Relaxed crystal structures

AuAlSe2 (I-42d), relaxed in r2SCAN+rVV10:
{"group": "I-42d", "cell": {"a": 5.872, "c": 11.087}, "sites": [["Au", "4a", 0, 0, 0], ["Al", "4b", 0, 0, 0.5], ["Se", "8d", 0.2801, 0.25, 0.125]]}
